Relaxed crystal structures

Zn3BeSe4 (P-4m2), relaxed in r2SCAN+rVV10:
{"group": "P-4m2", "cell": {"a": 3.888, "c": 11.125}, "sites": [["Be", "1a", 0, 0, 0], ["Zn", "2f", 0.5, 0.5, 0.2391], ["Zn", "1d", 0, 0, 0.5], ["Se", "2g", 0, 0.5, 0.1076], ["Se", "2g", 0, 0.5, 0.6305]]}

ZnBe3Se4 (Amm2), relaxed in r2SCAN+rVV10:
{"group": "Amm2", "cell": {"a": 3.724, "b": 7.467, "c": 10.587}, "sites": [["Zn", "2a", 0, 0, 0], ["Be", "2a", 0, 0, 0.5017], ["Be", "4e", 0.5, 0.2494, 0.2519], ["Se", "2b", 0.5, 0, 0.1397], ["Se", "2b", 0.5, 0, 0.627], ["Se", "4d", 0, 0.2379, 0.3709]]}

ZnBe3Se4 (Pmm2), relaxed in r2SCAN+rVV10:
{"group": "Pmm2", "cell": {"a": 3.717, "b": 7.464, "c": 5.28}, "sites": [["Zn", "1a", 0, 0, 0], ["Be", "1b", 0, 0.5, -0.0013], ["Be", "2h", 0.5, 0.2591, 0.501], ["Se", "1c", 0.5, 0, 0.2883], ["Se", "1d", 0.5, 0.5, 0.2417], ["Se", "2g", 0, 0.2657, 0.7395]]}

MgBe3Se4 (Amm2), relaxed in r2SCAN+rVV10:
{"group": "Amm2", "cell": {"a": 3.755, "b": 7.587, "c": 10.811}, "sites": [["Mg", "2a", 0, 0, 0], ["Be", "2a", 0, 0, 0.5013], ["Be", "4e", 0.5, 0.2471, 0.2527], ["Se", "2b", 0.5, 0, 0.1459], ["Se", "2b", 0.5, 0, 0.6275], ["Se", "4d", 0, 0.2329, 0.3691]]}

ZnBe3Se4 (Pm), relaxed in r2SCAN+rVV10:
{"group": "Pm", "cell": {"a": 6.46, "b": 3.708, "c": 6.134, "beta": 89.97}, "sites": [["Zn", "1a", 0, 0, 0], ["Be", "1b", 0.4969, 0.5, -0.0071], ["Be", "1a", 0.336, 0, 0.494], ["Be", "1b", 0.8255, 0.5, 0.4957], ["Se", "1a", -0.0009, 0, 0.3926], ["Se", "1b", 0.4969, 0.5, 0.3625], ["Se", "1a", 0.3479, 0, 0.8612], ["Se", "1b", 0.8109, 0.5, 0.8571]]}

ZnBe3Se4 (Cm), relaxed in r2SCAN+rVV10:
{"group": "Cm", "cell": {"a": 12.355, "b": 3.721, "c": 6.478, "beta": 99.83}, "sites": [["Zn", "2a", 0, 0, 0], ["Be", "2a", 0.2489, 0, 0.746], ["Be", "2a", 0.5026, 0, 0.5017], ["Be", "2a", 0.7546, 0, 0.2583], ["Se", "2a", 0.0659, 0, 0.6722], ["Se", "2a", 0.8014, 0, 0.9352], ["Se", "2a", 0.5725, 0, 0.2115], ["Se", "2a", 0.318, 0, 0.4411]]}

ZnBe3Se4 (C2), relaxed in r2SCAN+rVV10:
{"group": "C2", "cell": {"a": 11.769, "b": 5.282, "c": 10.519, "beta": 116.58}, "sites": [["Zn", "4c", 0.1274, 0, 0.1915], ["Be", "4c", 0.1227, 0.0012, 0.6836], ["Be", "4c", 0.1228, 0.5041, 0.4387], ["Be", "4c", 0.1275, 0.4992, 0.9364], ["Se", "2a", 0, 0.2824, 0], ["Se", "2b", 0, 0.2536, 0.5], ["Se", "4c", 0.0087, 0.7357, 0.7465], ["Se", "4c", 0.242, 0.2315, 0.8771], ["Se", "4c", 0.2425, 0.7719, 0.6115]]}
